Relaxed structures from a DFT study of these cases:
- the C-N pair (interstitial C and interstitial N) in Cu (Fm-3m); 108-site supercell
- interstitial C in Cu (Fm-3m); 108-site supercell
- interstitial N in Cu (Fm-3m); 108-site supercell

They can include metastable forms, forms that only their symmetry keeps from distorting, and reference structures, such as a clean host or a free molecule. Many lattices were held, and may come from another functional. Learned potentials proposed many of the starting structures, and made any amorphous part.

A supercell with interstitial C and interstitial N (1 C, 108 Cu and 1 N atoms), relaxed in r2SCAN:
110
Lattice="0 0 10.7158 10.7158 0 0 0 10.7158 0" pbc="T T T"
Cu 6.96 3.572 0.019
Cu 0.017 1.662 1.803
Cu 3.602 1.742 1.795
Cu 7.1 1.746 1.819
Cu 1.975 3.572 1.758
Cu 5.312 3.572 1.819
Cu 3.602 5.402 1.795
Cu 7.1 5.398 1.819
Cu 0.017 5.482 1.803
Cu 1.812 7.176 1.79
Cu 5.351 7.169 1.795
Cu 8.913 7.184 1.803
Cu 0.009 8.93 1.795
Cu 3.581 8.93 1.792
Cu 7.126 8.93 1.799
Cu 1.812 10.683 1.79
Cu 5.351 10.69 1.795
Cu 8.913 10.676 1.803
C 0.107 3.572 1.893
Cu 8.853 3.572 1.892
Cu 8.899 1.745 3.619
Cu 1.808 1.765 3.594
Cu 5.347 1.762 3.595
Cu 3.593 3.572 3.605
Cu 7.103 3.572 3.615
Cu 1.808 5.379 3.594
Cu 5.347 5.382 3.595
Cu 8.899 5.398 3.619
Cu 0.004 7.176 3.598
Cu 3.574 7.16 3.582
Cu 7.128 7.166 3.588
Cu 1.8 8.93 3.586
Cu 5.348 8.93 3.587
Cu 8.917 8.93 3.588
Cu 0.004 10.683 3.598
Cu 3.574 10.7 3.582
Cu 7.128 10.694 3.588
Cu 10.688 3.572 3.761
Cu 0.009 1.742 5.388
Cu 3.577 1.771 5.363
Cu 7.12 1.763 5.368
Cu 1.819 3.572 5.379
Cu 5.344 3.572 5.369
Cu 8.893 3.572 5.414
Cu 0.009 5.402 5.388
Cu 3.577 5.373 5.363
Cu 7.12 5.381 5.368
Cu 1.796 7.16 5.36
Cu 5.348 7.159 5.365
Cu 8.922 7.169 5.364
Cu 0.006 8.93 5.367
Cu 3.575 8.93 5.361
Cu 7.129 8.93 5.366
Cu 1.796 10.7 5.36
Cu 5.348 10.7 5.365
Cu 8.922 10.691 5.364
Cu 8.919 1.742 7.118
Cu 1.809 1.762 7.133
Cu 5.348 1.768 7.134
Cu 0.033 3.572 7.098
Cu 3.583 3.572 7.13
Cu 7.106 3.572 7.122
Cu 1.809 5.382 7.133
Cu 5.348 5.376 7.134
Cu 8.919 5.402 7.118
Cu 0.009 7.169 7.137
Cu 3.579 7.159 7.134
Cu 7.132 7.163 7.138
Cu 1.801 8.93 7.134
Cu 5.352 8.93 7.138
Cu 8.924 8.93 7.135
Cu 0.009 10.69 7.137
Cu 3.579 10.7 7.134
Cu 7.132 10.697 7.138
Cu 8.949 3.572 8.746
Cu 0.033 1.746 8.886
Cu 3.582 1.763 8.906
Cu 7.115 1.755 8.901
Cu 1.829 3.572 8.889
Cu 5.337 3.572 8.892
Cu 0.033 5.398 8.886
Cu 3.582 5.381 8.906
Cu 7.115 5.389 8.901
Cu 1.802 7.166 8.914
Cu 5.352 7.163 8.918
Cu 8.927 7.176 8.905
Cu 0.013 8.93 8.912
Cu 3.58 8.93 8.915
Cu 7.131 8.93 8.917
Cu 1.802 10.694 8.914
Cu 5.352 10.697 8.918
Cu 8.927 10.684 8.905
Cu 0.106 3.572 10.639
N 8.838 3.572 10.624
Cu 1.833 1.745 10.685
Cu 5.332 1.742 10.705
Cu 8.914 1.653 10.7
Cu 3.628 3.572 10.679
Cu 1.833 5.398 10.685
Cu 5.332 5.402 10.705
Cu 8.914 5.491 10.7
Cu 0.017 7.184 10.699
Cu 3.578 7.169 10.708
Cu 7.119 7.176 10.713
Cu 1.802 8.93 10.703
Cu 5.349 8.93 10.71
Cu 8.922 8.93 10.707
Cu 0.017 10.676 10.699
Cu 3.578 10.691 10.708
Cu 7.119 10.684 10.713

A supercell with interstitial C and interstitial N (1 C, 108 Cu and 1 N atoms), relaxed in r2SCAN:
110
Lattice="0 0 10.7158 10.7158 0 0 0 10.7158 0" pbc="T T T"
Cu 5.358 0 1.786
Cu 0 1.59 1.786
Cu 3.612 1.771 1.786
Cu 7.104 1.771 1.786
C 0 3.473 1.786
Cu 1.915 3.555 1.786
Cu 5.358 3.564 1.786
Cu 8.801 3.555 1.786
Cu 0 5.343 1.786
Cu 3.62 5.36 1.786
Cu 7.096 5.36 1.786
N 0 7.222 1.786
Cu 1.921 7.168 1.786
Cu 5.358 7.153 1.786
Cu 8.795 7.168 1.786
Cu 3.614 8.946 1.786
Cu 7.102 8.946 1.786
Cu 0 9.123 1.786
Cu 1.856 10.713 1.786
Cu 8.86 10.713 1.786
Cu 3.594 0.003 3.59
Cu 7.122 0.003 3.59
Cu 1.819 1.766 3.605
Cu 5.358 1.776 3.592
Cu 8.896 1.766 3.605
Cu 3.603 3.563 3.598
Cu 7.113 3.563 3.598
Cu 1.832 5.357 3.618
Cu 5.358 5.356 3.596
Cu 8.883 5.357 3.618
Cu 3.603 7.151 3.598
Cu 7.113 7.151 3.598
Cu 5.358 8.941 3.594
Cu 1.827 8.958 3.612
Cu 8.889 8.958 3.612
Cu 0 10.713 3.642
Cu 0 3.555 3.701
Cu 0 7.168 3.707
Cu 1.804 0.003 5.38
Cu 5.358 0 5.373
Cu 8.912 0.003 5.38
Cu 0 1.771 5.398
Cu 3.587 1.782 5.373
Cu 7.128 1.782 5.373
Cu 1.812 3.563 5.389
Cu 5.358 3.563 5.375
Cu 8.904 3.563 5.389
Cu 0 5.36 5.406
Cu 3.591 5.355 5.377
Cu 7.125 5.355 5.377
Cu 5.358 7.147 5.373
Cu 1.812 7.151 5.389
Cu 8.904 7.151 5.389
Cu 0 8.946 5.4
Cu 3.59 8.933 5.376
Cu 7.126 8.933 5.376
Cu 0 0 7.144
Cu 3.587 0 7.144
Cu 7.129 0 7.144
Cu 1.806 1.776 7.144
Cu 5.358 1.775 7.144
Cu 8.91 1.776 7.144
Cu 0 3.564 7.144
Cu 3.589 3.563 7.144
Cu 7.127 3.563 7.144
Cu 1.81 5.356 7.144
Cu 5.358 5.356 7.144
Cu 8.906 5.356 7.144
Cu 3.587 7.147 7.144
Cu 7.129 7.147 7.144
Cu 0 7.153 7.144
Cu 1.809 8.941 7.144
Cu 5.358 8.934 7.144
Cu 8.907 8.941 7.144
Cu 1.804 0.003 8.908
Cu 5.358 0 8.915
Cu 8.912 0.003 8.908
Cu 0 1.771 8.89
Cu 3.587 1.782 8.914
Cu 7.128 1.782 8.914
Cu 1.812 3.563 8.899
Cu 5.358 3.563 8.913
Cu 8.904 3.563 8.899
Cu 0 5.36 8.882
Cu 3.591 5.355 8.911
Cu 7.125 5.355 8.911
Cu 5.358 7.147 8.915
Cu 1.812 7.151 8.899
Cu 8.904 7.151 8.899
Cu 0 8.946 8.888
Cu 3.59 8.933 8.912
Cu 7.126 8.933 8.912
Cu 0 3.555 10.587
Cu 0 7.168 10.581
Cu 0 10.713 10.646
Cu 3.594 0.003 10.698
Cu 7.122 0.003 10.698
Cu 1.819 1.766 10.682
Cu 5.358 1.776 10.696
Cu 8.896 1.766 10.682
Cu 3.603 3.563 10.69
Cu 7.113 3.563 10.69
Cu 1.832 5.357 10.669
Cu 5.358 5.356 10.692
Cu 8.883 5.357 10.669
Cu 3.603 7.151 10.69
Cu 7.113 7.151 10.69
Cu 5.358 8.941 10.693
Cu 1.827 8.958 10.675
Cu 8.889 8.958 10.675

A supercell with interstitial C and interstitial N (1 C, 108 Cu and 1 N atoms), relaxed in r2SCAN:
110
Lattice="0 0 10.7158 10.7158 0 0 0 10.7158 0" pbc="T T T"
Cu 10.677 1.672 1.747
Cu 1.804 10.687 1.655
Cu 3.623 1.792 1.755
Cu 7.123 1.778 1.772
C 0 3.574 1.786
Cu 1.909 3.6 1.762
Cu 5.371 3.582 1.777
Cu 8.807 3.589 1.784
Cu 3.613 5.379 1.771
Cu 7.117 5.38 1.782
Cu 10.71 5.479 1.78
Cu 1.813 7.144 1.764
Cu 5.366 7.145 1.779
Cu 8.898 7.154 1.78
Cu 3.609 8.907 1.759
Cu 7.132 8.913 1.774
Cu 10.689 8.894 1.759
Cu 5.384 10.705 1.765
Cu 8.884 10.681 1.765
N 1.785 -0.001 3.571
Cu 5.382 1.795 3.582
Cu 8.882 1.783 3.595
Cu 1.813 1.912 3.599
Cu 3.617 3.601 3.589
Cu 7.12 3.583 3.592
Cu 1.812 5.385 3.598
Cu 5.369 5.37 3.586
Cu 8.897 5.38 3.599
Cu 3.604 7.128 3.582
Cu 7.134 7.142 3.581
Cu 10.694 7.144 3.599
Cu 1.798 8.801 3.584
Cu 5.382 8.911 3.579
Cu 8.891 8.906 3.588
Cu 3.701 10.708 3.57
Cu 7.134 10.706 3.578
Cu 10.585 10.687 3.59
Cu 10.692 3.6 3.694
Cu 3.603 1.807 5.389
Cu 7.135 1.792 5.378
Cu 10.685 1.792 5.409
Cu 1.803 3.601 5.403
Cu 5.367 3.581 5.375
Cu 8.898 3.58 5.392
Cu 3.595 5.363 5.381
Cu 7.134 5.363 5.377
Cu 10.7 5.379 5.399
Cu 1.796 7.128 5.39
Cu 5.366 7.144 5.373
Cu 8.91 7.144 5.378
Cu 3.601 8.911 5.387
Cu 7.134 8.921 5.378
Cu 10.689 8.907 5.395
Cu 5.378 10.714 5.381
Cu 8.898 10.708 5.386
Cu 1.784 10.708 5.487
Cu 1.796 1.795 7.168
Cu 5.367 1.786 7.153
Cu 8.907 1.78 7.157
Cu 3.589 3.581 7.153
Cu 7.133 3.577 7.153
Cu 10.707 3.582 7.157
Cu 1.8 5.37 7.155
Cu 5.366 5.365 7.152
Cu 8.909 5.369 7.153
Cu 3.587 7.144 7.152
Cu 7.136 7.145 7.152
Cu 10.709 7.145 7.152
Cu 1.793 8.911 7.168
Cu 5.366 8.928 7.152
Cu 8.911 8.924 7.155
Cu 3.595 10.714 7.164
Cu 7.136 10.711 7.154
Cu 10.695 10.705 7.17
Cu 3.592 1.792 8.921
Cu 7.137 1.785 8.923
Cu 10.702 1.778 8.909
Cu 1.806 3.583 8.906
Cu 5.367 3.577 8.919
Cu 8.905 3.579 8.909
Cu 3.591 5.363 8.92
Cu 7.136 5.363 8.922
Cu 10.712 5.38 8.903
Cu 1.795 7.142 8.92
Cu 5.366 7.145 8.922
Cu 8.917 7.142 8.921
Cu 3.592 8.921 8.92
Cu 7.137 8.923 8.923
Cu 10.703 8.913 8.918
Cu 1.792 10.706 8.92
Cu 5.368 10.711 8.922
Cu 8.914 10.705 8.924
Cu 10.714 3.589 10.593
Cu 1.809 1.783 10.668
Cu 5.371 1.78 10.693
Cu 8.898 1.772 10.684
Cu 3.606 3.58 10.684
Cu 7.123 3.579 10.691
Cu 1.813 5.38 10.682
Cu 5.367 5.369 10.695
Cu 8.904 5.378 10.69
Cu 3.592 7.144 10.696
Cu 7.136 7.142 10.703
Cu 10.709 7.154 10.684
Cu 1.802 8.906 10.676
Cu 5.369 8.924 10.697
Cu 8.907 8.915 10.693
Cu 3.6 10.708 10.683
Cu 7.138 10.705 10.7
Cu 10.695 10.681 10.67
